Relaxed structures: Hg0.3125Mg0.6875Se0.1875Te0.8125/MgTe on CdTe(110)

Each layer is strained to the substrate's lattice, and an alloy is one quasirandom cell.

Bulk Hg0.3125Mg0.6875Se0.1875Te0.8125, strained in its (110) plane (5 Hg, 11 Mg, 3 Se and 13 Te atoms), relaxed in r2SCAN+rVV10:
32
Lattice="9.232 0 0 0 13.056 0 0 0 8.8584" pbc="T T T"
Mg 4.617 0.103 0.957
Mg 4.674 6.629 0.989
Te 2.386 11.431 1.021
Te 6.909 4.919 1.087
Te 2.361 4.99 1.127
Mg 9.217 6.531 1.077
Te 6.818 11.405 1.083
Hg 9.21 12.928 1.08
Te 9.218 1.645 3.331
Te 4.626 1.66 3.289
Mg 2.31 3.247 3.327
Te 4.712 8.173 3.333
Te 9.173 8.19 3.336
Hg 2.339 9.744 3.297
Mg 6.914 3.273 3.351
Mg 6.924 9.913 3.458
Te 2.351 4.97 5.522
Te 6.88 4.924 5.599
Mg 9.219 6.484 5.565
Te 2.333 11.373 5.617
Se 6.886 11.382 5.589
Hg 9.174 12.924 5.562
Hg 4.643 13.014 5.559
Mg 4.623 6.625 5.657
Mg 6.806 9.785 7.648
Se 4.663 1.646 7.747
Te 9.198 1.663 7.746
Se 4.66 8.195 7.743
Te 9.199 8.235 7.733
Hg 2.37 3.202 7.755
Mg 6.789 3.158 7.773
Mg 2.436 9.588 7.777

A superlattice of the two layers (10 Hg, 54 Mg, 6 Se and 58 Te atoms), relaxed in r2SCAN:
128
Lattice="9.232 0 0 0 13.056 0 0 0 35.7792" pbc="T T T"
Te 2.35 11.43 1.028
Hg 9.227 13.035 1.038
Mg 4.632 0.002 1.085
Te 2.314 4.915 1.105
Te 6.932 4.903 1.074
Mg 4.632 6.513 1.112
Mg 9.231 6.522 1.082
Te 6.888 11.405 1.123
Te 4.642 1.647 3.342
Mg 6.927 3.268 3.342
Te 9.161 8.161 3.348
Hg 2.327 9.707 3.294
Te 9.223 1.648 3.352
Mg 2.321 3.228 3.351
Te 4.717 8.158 3.382
Mg 6.935 9.904 3.485
Te 2.36 4.961 5.541
Te 6.89 4.908 5.603
Mg 9.225 6.479 5.591
Te 2.329 11.353 5.621
Se 6.887 11.355 5.624
Hg 9.171 12.921 5.589
Hg 4.645 12.995 5.616
Mg 4.642 6.605 5.707
Mg 6.808 9.754 7.678
Se 4.647 1.629 7.801
Te 9.176 1.656 7.779
Mg 6.758 3.147 7.775
Hg 2.35 3.205 7.789
Se 4.654 8.181 7.786
Te 9.208 8.212 7.769
Mg 2.438 9.599 7.803
Mg 4.624 0.081 9.868
Mg 4.663 6.616 9.889
Te 2.388 11.418 9.923
Te 6.893 4.9 9.959
Te 2.354 4.971 10.036
Mg 9.206 6.499 9.972
Te 6.823 11.387 9.966
Hg 9.212 12.929 9.988
Te 4.639 1.649 12.19
Te 9.218 1.641 12.246
Mg 2.323 3.226 12.24
Mg 6.917 3.273 12.233
Te 4.713 8.151 12.238
Te 9.162 8.166 12.228
Hg 2.333 9.719 12.204
Mg 6.92 9.903 12.339
Te 2.35 4.954 14.431
Te 6.891 4.911 14.491
Mg 9.223 6.487 14.473
Te 2.324 11.368 14.517
Se 6.885 11.364 14.468
Hg 9.162 12.939 14.5
Hg 4.643 13.004 14.467
Mg 4.636 6.6 14.564
Mg 6.806 9.774 16.526
Se 4.653 8.2 16.63
Te 9.208 8.228 16.642
Se 4.654 1.625 16.664
Te 9.17 1.643 16.719
Hg 2.358 3.181 16.667
Mg 6.767 3.153 16.663
Mg 2.44 9.626 16.704
Mg 4.618 0.075 18.734
Mg 4.65 6.634 18.726
Te 6.884 4.925 18.837
Mg 9.209 6.506 18.84
Te 2.359 11.437 18.842
Te 6.877 11.437 18.788
Te 2.353 4.987 18.886
Mg 0.002 12.963 18.889
Te 0.003 1.66 21.084
Te 4.616 1.657 21.054
Mg 2.319 3.267 21.094
Mg 6.916 3.267 21.09
Te 4.619 8.189 21.059
Te 9.229 8.196 21.084
Mg 2.317 9.796 21.102
Mg 6.914 9.803 21.064
Mg 0 0.01 23.342
Mg 4.618 0.002 23.312
Te 2.305 4.928 23.345
Te 6.928 4.926 23.34
Mg -0.001 6.537 23.336
Mg 4.618 6.524 23.312
Te 2.307 11.459 23.346
Te 6.927 11.456 23.325
Te 0 1.665 25.594
Te 4.617 1.657 25.576
Mg 2.311 3.265 25.594
Mg 6.922 3.264 25.59
Te -0.001 8.191 25.593
Te 4.618 8.184 25.573
Mg 2.311 9.789 25.589
Mg 6.922 9.795 25.581
Mg 4.618 0 27.834
Te 2.31 4.924 27.848
Te 6.923 4.924 27.842
Mg 0 6.526 27.842
Mg 4.617 6.53 27.834
Te 6.923 11.448 27.842
Te 2.31 11.452 27.839
Mg 0 13.051 27.836
Te 0 1.655 30.087
Te 4.617 1.651 30.096
Mg 2.31 3.258 30.098
Mg 6.923 3.258 30.091
Te -0.001 8.188 30.095
Te 4.618 8.186 30.093
Mg 2.31 9.788 30.086
Mg 6.923 9.793 30.102
Te 2.312 4.925 32.348
Te 6.922 4.923 32.34
Mg 0 6.523 32.344
Te 2.312 11.443 32.341
Mg 0.001 13.038 32.332
Mg 4.618 6.528 32.35
Te 6.923 11.439 32.372
Mg 4.618 13.049 32.354
Te 0.006 1.693 34.537
Te 4.615 1.655 34.61
Mg 2.322 3.277 34.612
Mg 6.916 3.261 34.592
Te 0 8.173 34.606
Te 4.619 8.161 34.626
Mg 2.311 9.76 34.575
Mg 6.924 9.771 34.626
